Relaxed structures: I41/amd BaCu2O2(112) on Imma SiB3(010)

1 cell of BaCu2O2(112) on 1 of SiB3(010), with [11-1] along [001]; the film is strained by +3.8% and −3.6% in the plane and +0.5% along its normal. The learned potential PET-MAD placed the film on the substrate, for up to three pairs of terminations. DFT then relaxed up to 6 Å on each side of the interface, with the rest of the substrate held and the rest of the film rigid, and the same atoms of each slab alone.

The interface (96 B, 12 Ba, 24 Cu, 24 O and 32 Si atoms), relaxed in r2SCAN+rVV10:
188
Lattice="6.1996 0 0 0 8.3524 0 0 0 57.6" pbc="T T F"
Si 6.019 2.188 6.779
Si 3.727 2.213 7.183
Si 3.08 4.143 8.132
Si 6.197 0.407 8.174
B 3.143 0.926 8.667
B 6.157 3.218 8.662
B 6.153 4.951 8.831
B 3.129 7.538 8.798
B 1.695 0.028 9.137
B 1.396 4.169 9.143
B 4.74 4.168 9.245
B 4.545 8.35 9.243
B 2.117 6.888 10.044
B 2.136 1.465 10.086
B 4.071 1.456 10.148
B 0.97 2.712 10.084
B 0.944 5.649 10.055
B 5.238 5.648 10.119
B 4.059 6.876 10.111
B 5.23 2.706 10.164
B 1.428 4.192 10.961
B 4.812 4.184 11.05
B 1.664 8.346 10.955
B 4.476 8.328 11.044
B 3.067 0.897 11.509
B 0.03 3.274 11.509
B 0.025 5.107 11.511
B 3.06 7.417 11.499
Si 3.115 4.177 12.041
Si 6.176 8.349 12.037
Si 2.706 1.936 13.224
Si 0.394 2.24 13.224
Si 0.394 6.112 13.224
Si 2.706 6.417 13.224
Si 6.184 0 14.42
Si 3.116 4.176 14.42
B 3.084 0.926 14.945
B 0.016 3.25 14.945
B 0.016 5.103 14.945
B 3.084 7.426 14.945
B 4.488 0 15.425
B 4.812 4.176 15.425
B 1.681 0 15.49
B 1.419 4.176 15.49
B 4.062 1.463 16.339
B 5.237 2.713 16.339
B 5.237 5.639 16.339
B 4.062 6.89 16.339
B 2.137 1.463 16.379
B 0.963 2.713 16.379
B 0.963 5.639 16.379
B 2.137 6.89 16.379
B 4.519 0 17.228
B 4.781 4.176 17.228
B 1.712 0 17.293
B 1.388 4.176 17.293
B 3.116 0.926 17.773
B 6.184 3.25 17.773
B 6.184 5.103 17.773
B 3.116 7.426 17.773
Si 0.016 0 18.299
Si 3.084 4.176 18.299
Si 3.494 1.936 19.495
Si 5.806 2.24 19.495
Si 5.806 6.112 19.495
Si 3.494 6.417 19.495
Si 0.016 0 20.691
Si 3.084 4.176 20.691
B 3.116 0.926 21.216
B 6.184 3.25 21.216
B 6.184 5.103 21.216
B 3.116 7.426 21.216
B 1.712 0 21.696
B 1.388 4.176 21.696
B 4.519 0 21.761
B 4.781 4.176 21.761
B 2.137 1.463 22.61
B 0.963 2.713 22.61
B 0.963 5.639 22.61
B 2.137 6.89 22.61
B 4.062 1.463 22.65
B 5.237 2.713 22.65
B 5.237 5.639 22.65
B 4.062 6.89 22.65
B 1.681 0 23.499
B 1.419 4.176 23.499
B 4.488 0 23.564
B 4.812 4.176 23.564
B 3.084 0.926 24.044
B 0.016 3.25 24.044
B 0.016 5.103 24.044
B 3.084 7.426 24.044
Si 6.184 0 24.57
Si 3.116 4.176 24.57
Si 2.706 1.936 25.766
Si 0.394 2.24 25.766
Si 0.394 6.112 25.766
Si 2.706 6.417 25.766
Si 6.187 8.337 26.944
Si 3.123 4.191 26.985
B 3.092 0.903 27.436
B 0.028 3.275 27.481
B 0.024 5.114 27.524
B 3.079 7.406 27.497
B 4.488 8.328 27.927
B 4.822 4.178 27.999
B 1.683 8.349 28.003
B 1.425 4.193 28.065
B 2.174 1.48 28.849
B 4.075 1.467 28.811
B 0.979 2.721 28.89
B 5.247 2.708 28.853
B 5.246 5.615 28.942
B 2.122 6.879 28.941
B 4.074 6.864 28.886
B 0.951 5.624 28.993
B 4.552 0.007 29.697
B 1.718 0.035 29.8
B 4.783 4.133 29.826
B 1.397 4.143 29.898
B 3.181 0.829 30.159
B 6.176 3.112 30.318
B 3.144 7.439 30.304
B 6.162 5.092 30.418
Si 6.175 0.19 30.779
Si 3.125 4.19 30.928
O 6.19 2.006 31.381
Cu 2 1.585 31.482
Si 3.072 6.33 31.996
O 3.159 2.953 32.118
Si 5.98 6.522 32.083
Cu 1.479 6.813 33.646
Ba 4.888 1.674 33.656
Cu 4.355 6.819 33.771
Ba 1.76 3.886 33.975
Cu 2.312 0.648 35.22
O 3.861 8.053 35.211
O 0.838 1.716 35.338
O 4.004 3.796 35.316
Cu 5.42 4.95 35.341
O 0.725 5.995 35.386
Cu 4.3 2.797 36.831
Ba 5.854 8.016 36.823
Cu 1.179 2.731 36.861
Ba 2.772 5.955 36.867
O 4.593 1.772 38.322
O 1.494 3.799 38.322
Cu 3.13 0.688 38.395
Cu 0.03 4.88 38.404
O 4.759 5.952 38.474
O 1.661 7.966 38.469
Ba 0.366 1.71 39.972
Ba 3.462 3.855 39.973
Cu 1.913 6.957 39.973
Cu 5.006 6.965 39.976
O 2.163 5.948 41.478
O 5.264 7.975 41.477
Cu 3.799 0.703 41.56
O 2.329 1.776 41.63
O 5.431 3.79 41.625
Cu 0.7 4.864 41.55
Cu 2.576 2.788 43.131
Cu 5.683 2.781 43.129
Ba 4.135 5.886 43.127
Ba 1.032 8.031 43.129
O 5.932 1.772 44.633
O 2.834 3.799 44.633
Cu 4.47 0.688 44.706
Cu 1.369 4.88 44.715
O 6.099 5.952 44.785
O 3.001 7.966 44.78
Ba 1.707 1.661 46.28
Ba 4.788 3.862 46.307
Cu 0.255 6.877 46.336
Cu 3.376 6.994 46.277
Cu 1.988 5.085 47.468
Cu 5.213 0.518 47.811
O 3.76 1.595 47.847
O 0.65 3.797 47.793
O 3.61 5.976 47.765
O 0.552 7.917 47.821
Cu 1.84 3.311 49.131
Cu 3.994 2.472 49.423
Ba 2.454 7.829 49.465
Ba 5.642 5.367 49.728
O 1.59 5.948 50.734
O 4.212 3.536 50.83
Cu 2.759 4.609 50.86

The strained slab of I41/amd BaCu2O2(112) alone (12 Ba, 24 Cu and 24 O atoms), relaxed in r2SCAN+rVV10:
60
Lattice="6.1996 0 0 0 8.3524 0 0 0 32" pbc="T T F"
Cu 1.646 0.421 6.704
O 0.176 7.721 6.711
O 2.83 1.742 6.847
Ba 4.989 1.223 7.874
Ba 1.99 3.647 8.107
Cu 0.435 6.666 8.106
Cu 2.549 7.54 8.479
O 3.912 3.719 9.711
Cu 5.441 4.683 9.712
O 0.702 5.747 9.65
O 0.818 1.815 9.799
O 3.786 8.002 9.773
Cu 2.447 0.941 10.119
Cu 4.2 2.706 11.216
Cu 1.052 2.846 11.277
Ba 2.741 5.849 11.271
Ba 5.856 8.039 11.254
Cu 3.077 0.703 12.844
O 4.539 1.787 12.771
O 1.441 3.813 12.771
Cu 6.176 4.894 12.854
O 4.706 5.967 12.923
O 1.608 7.981 12.918
Ba 0.312 1.724 14.421
Ba 3.409 3.87 14.422
Cu 1.86 6.972 14.422
Cu 4.953 6.979 14.425
O 2.109 5.963 15.927
O 5.211 7.989 15.926
Cu 3.746 0.718 16.009
Cu 0.647 4.879 15.999
O 2.276 1.79 16.079
O 5.377 3.804 16.074
Cu 2.523 2.803 17.58
Cu 5.629 2.795 17.578
Ba 4.082 5.9 17.576
Ba 0.979 8.046 17.578
O 5.879 1.787 19.082
O 2.781 3.813 19.082
Cu 4.417 0.703 19.155
Cu 1.316 4.894 19.165
O 6.045 5.967 19.234
O 2.947 7.981 19.23
Ba 1.653 1.675 20.729
Cu 3.323 7.008 20.726
Ba 4.735 3.877 20.756
Cu 0.202 6.891 20.785
Cu 1.935 5.1 21.917
O 0.597 3.812 22.242
O 3.556 5.99 22.214
Cu 5.16 0.533 22.26
O 3.707 1.61 22.297
O 0.498 7.931 22.27
Cu 1.787 3.325 23.58
Cu 3.941 2.486 23.872
Ba 2.401 7.843 23.915
Ba 5.588 5.381 24.177
O 1.537 5.962 25.183
O 4.158 3.551 25.279
Cu 2.706 4.623 25.309
